Relaxed structures: P63mc CdS(10-10) on I4122 CdAs2(100)

4 cells of CdS(10-10) on 3 of CdAs2(100), with [1-21-3] along [010]; the film is strained by +3.0% and −2.4% in the plane and −0.1% along its normal. The learned potential PET-MAD placed the film on the substrate, for up to three pairs of terminations. DFT then relaxed up to 6 Å on each side of the interface, with the rest of the substrate held and the rest of the film rigid, and the same atoms of each slab alone.

The interface (72 As, 84 Cd and 48 S atoms), relaxed in r2SCAN+rVV10:
204
Lattice="0 7.9968 0 -14.1025 0 0 0 0 60.48" pbc="T T F"
Cd -14.021 0.507 7.837
Cd -9.32 0.507 7.837
Cd -4.62 0.507 7.837
As -12.112 2.208 7.926
As -7.411 2.208 7.926
As -2.71 2.208 7.926
As -13.511 3.607 9.364
As -8.81 3.607 9.364
As -4.109 3.607 9.364
As -11.251 0.548 9.537
As -6.551 0.548 9.537
As -1.85 0.548 9.537
As -9.939 2.097 10.933
As -5.238 2.097 10.933
As -0.537 2.097 10.933
Cd -11.802 4.062 11.352
Cd -7.101 4.062 11.352
Cd -2.4 4.062 11.352
Cd -13.014 0.09 11.615
Cd -8.313 0.09 11.615
Cd -3.612 0.09 11.615
As -9.995 5.995 11.976
As -5.295 5.995 11.976
As -0.594 5.995 11.976
As -13.515 4.482 13.474
As -8.814 4.482 13.474
As -4.113 4.482 13.474
As -11.165 7.513 13.474
As -6.464 7.513 13.474
As -1.763 7.513 13.474
As -12.34 5.998 14.989
As -7.639 5.998 14.989
As -2.938 5.998 14.989
Cd -9.402 0 15.473
Cd -4.701 0 15.473
Cd 0 0 15.473
Cd -10.577 3.998 15.473
Cd -5.876 3.998 15.473
Cd -1.175 3.998 15.473
As -12.34 1.999 15.957
As -7.639 1.999 15.957
As -2.938 1.999 15.957
As -11.165 0.484 17.473
As -6.464 0.484 17.473
As -1.763 0.484 17.473
As -13.515 3.514 17.473
As -8.814 3.514 17.473
As -4.113 3.514 17.473
As -9.989 1.999 18.988
As -5.288 1.999 18.988
As -0.588 1.999 18.988
Cd -12.927 0 19.472
Cd -8.226 0 19.472
Cd -3.526 0 19.472
Cd -11.752 3.998 19.472
Cd -7.051 3.998 19.472
Cd -2.35 3.998 19.472
As -9.989 5.998 19.956
As -5.288 5.998 19.956
As -0.588 5.998 19.956
As -13.515 4.482 21.471
As -8.814 4.482 21.471
As -4.113 4.482 21.471
As -11.165 7.513 21.471
As -6.464 7.513 21.471
As -1.763 7.513 21.471
As -12.34 5.998 22.986
As -7.639 5.998 22.986
As -2.938 5.998 22.986
Cd -9.402 0 23.47
Cd -4.701 0 23.47
Cd 0 0 23.47
Cd -10.577 3.998 23.47
Cd -5.876 3.998 23.47
Cd -1.175 3.998 23.47
As -12.34 1.999 23.954
As -7.639 1.999 23.954
As -2.938 1.999 23.954
As -11.165 0.484 25.469
As -6.464 0.484 25.469
As -1.763 0.484 25.469
As -13.515 3.514 25.469
As -8.814 3.514 25.469
As -4.113 3.514 25.469
As -10 2.002 26.988
As -5.295 2.008 26.983
As -0.551 1.972 26.983
Cd -2.317 4.022 27.405
Cd -6.988 4.065 27.386
Cd -3.564 7.958 27.388
Cd -11.776 4.04 27.458
Cd -8.24 0.039 27.584
Cd -12.801 7.958 27.61
As -0.548 6.009 27.896
As -5.375 6.098 28.07
As -10.009 5.974 28.156
As -1.659 7.811 29.225
As -13.745 4.187 29.326
As -8.639 4.467 29.535
As -3.936 4.743 29.55
As -6.502 7.714 29.564
As -11.193 7.291 29.842
As -3.108 6.66 30.814
As -12.246 5.372 30.915
As -7.608 6.129 31.016
Cd -10.41 3.428 31.18
Cd -0.725 6.005 31.321
Cd -5.585 4.505 31.538
Cd -9.55 7.289 32.416
S -10.617 1.635 32.994
S -7.035 3.273 33.318
S -0.14 7.565 33.464
S -3.819 5.258 33.614
Cd -12.797 5.497 33.603
Cd -5.933 1.154 33.88
Cd -2.347 3.35 33.919
Cd -12.717 1.286 34.45
S -10.438 5.594 34.419
Cd -9.34 3.265 34.497
S -14.061 3.489 34.535
S -7.369 7.299 34.533
S -3.559 1.28 34.567
Cd -2.306 7.049 34.563
Cd -6.055 5.172 34.79
S -12.364 0.406 36.847
S -8.869 2.418 36.848
Cd -7.585 0.186 36.899
Cd -4.01 2.137 36.944
Cd -11.049 6.191 36.852
Cd -0.481 4.179 36.954
S -5.31 4.312 37.032
S -1.794 6.349 36.961
Cd -0.49 0.179 38.119
S -5.329 0.374 38.133
Cd -11.067 2.178 38.119
S -1.803 2.373 38.133
Cd -7.541 4.177 38.119
S -12.38 4.372 38.133
Cd -4.016 6.176 38.119
S -8.854 6.371 38.133
Cd -5.782 1.176 40.503
S -10.614 1.374 40.49
Cd -2.256 3.175 40.503
S -7.088 3.374 40.49
Cd -12.833 5.175 40.503
S -3.563 5.373 40.49
Cd -9.307 7.174 40.503
S -0.037 7.372 40.49
Cd -12.83 1.178 41.708
S -3.566 1.373 41.722
Cd -9.304 3.178 41.708
S -0.041 3.372 41.722
Cd -5.779 5.177 41.708
S -10.617 5.372 41.722
Cd -2.253 7.176 41.708
S -7.092 7.371 41.722
Cd -7.545 0.177 44.092
S -12.377 0.375 44.079
Cd -4.019 2.176 44.092
S -8.851 2.374 44.079
Cd -0.493 4.175 44.092
S -5.325 4.373 44.079
Cd -11.07 6.174 44.092
S -1.8 6.372 44.079
Cd -0.49 0.179 45.297
S -5.329 0.374 45.311
Cd -11.067 2.178 45.297
S -1.803 2.373 45.311
Cd -7.541 4.177 45.297
S -12.38 4.372 45.311
Cd -4.016 6.176 45.297
S -8.854 6.371 45.311
Cd -5.782 1.176 47.681
S -10.614 1.374 47.668
Cd -2.256 3.175 47.681
S -7.088 3.374 47.668
Cd -12.833 5.175 47.681
S -3.563 5.373 47.668
Cd -9.307 7.174 47.681
S -0.037 7.372 47.668
Cd -12.857 1.221 48.819
Cd -9.332 3.22 48.819
Cd -5.806 5.22 48.819
Cd -2.28 7.219 48.819
S -3.584 1.411 48.928
S -0.059 3.41 48.928
S -10.635 5.409 48.928
S -7.11 7.408 48.928
S -12.423 0.45 51.226
S -8.897 2.449 51.226
S -5.371 4.448 51.226
S -1.846 6.447 51.226
Cd -7.558 0.207 51.362
Cd -4.032 2.206 51.362
Cd -0.507 4.205 51.362
Cd -11.084 6.205 51.362
Cd -0.732 0.598 51.863
Cd -11.309 2.597 51.863
Cd -7.784 4.596 51.863
Cd -4.258 6.596 51.863
S -5.428 0.559 52.621
S -1.902 2.559 52.621
S -12.479 4.558 52.621
S -8.953 6.557 52.621

The strained slab of P63mc CdS(10-10) alone (48 Cd and 48 S atoms), relaxed in r2SCAN+rVV10:
96
Lattice="0 7.9968 0 -14.1025 0 0 0 0 33.6" pbc="T T F"
S -10.7 1.539 7.081
S -7.175 3.538 7.08
S -3.65 5.535 7.079
S -0.126 7.535 7.084
Cd -6.01 1.574 7.837
Cd -2.482 3.573 7.835
Cd -13.062 5.574 7.839
Cd -9.535 7.574 7.837
Cd -12.831 1.189 8.338
Cd -9.304 3.188 8.34
Cd -5.781 5.189 8.338
Cd -2.256 7.186 8.338
S -3.596 1.429 8.473
S -0.071 3.426 8.474
S -10.646 5.427 8.473
S -7.122 7.428 8.474
S -12.386 0.388 10.774
S -8.86 2.387 10.776
S -5.335 4.387 10.774
S -1.809 6.386 10.774
Cd -7.563 0.194 10.882
Cd -4.037 2.193 10.881
Cd -0.511 4.192 10.881
Cd -11.089 6.191 10.881
Cd -0.479 0.151 12.019
S -5.317 0.346 12.033
Cd -11.056 2.15 12.019
S -1.792 2.345 12.033
Cd -7.53 4.149 12.019
S -12.369 4.344 12.033
Cd -4.004 6.149 12.019
S -8.843 6.343 12.033
Cd -5.77 1.149 14.402
S -10.602 1.347 14.389
Cd -2.245 3.148 14.402
S -7.077 3.346 14.389
Cd -12.822 5.147 14.402
S -3.551 5.345 14.389
Cd -9.296 7.146 14.402
S -0.026 7.344 14.389
Cd -12.818 1.151 15.608
S -3.555 1.345 15.622
Cd -9.293 3.15 15.608
S -0.029 3.345 15.622
Cd -5.767 5.149 15.608
S -10.606 5.344 15.622
Cd -2.241 7.148 15.608
S -7.08 7.343 15.622
Cd -7.533 0.149 17.991
S -12.365 0.347 17.978
Cd -4.008 2.148 17.991
S -8.84 2.346 17.978
Cd -0.482 4.147 17.991
S -5.314 4.346 17.978
Cd -11.059 6.147 17.991
S -1.788 6.345 17.978
Cd -0.479 0.151 19.197
S -5.317 0.346 19.211
Cd -11.056 2.15 19.197
S -1.792 2.345 19.211
Cd -7.53 4.149 19.197
S -12.369 4.344 19.211
Cd -4.004 6.149 19.197
S -8.843 6.343 19.211
Cd -5.77 1.149 21.581
S -10.602 1.347 21.567
Cd -2.245 3.148 21.581
S -7.077 3.346 21.567
Cd -12.822 5.147 21.581
S -3.551 5.345 21.567
Cd -9.296 7.146 21.581
S -0.026 7.344 21.567
Cd -12.846 1.194 22.718
Cd -9.32 3.193 22.718
Cd -5.795 5.192 22.718
Cd -2.269 7.191 22.718
S -3.573 1.383 22.828
S -0.047 3.382 22.828
S -10.624 5.381 22.828
S -7.098 7.381 22.828
S -12.411 0.422 25.125
S -8.886 2.421 25.125
S -5.36 4.42 25.125
S -1.834 6.42 25.125
Cd -7.547 0.179 25.261
Cd -4.021 2.179 25.261
Cd -0.496 4.178 25.261
Cd -11.072 6.177 25.261
Cd -0.721 0.57 25.763
Cd -11.298 2.57 25.763
Cd -7.772 4.569 25.763
Cd -4.247 6.568 25.763
S -5.416 0.532 26.521
S -1.891 2.531 26.521
S -12.468 4.53 26.521
S -8.942 6.529 26.521
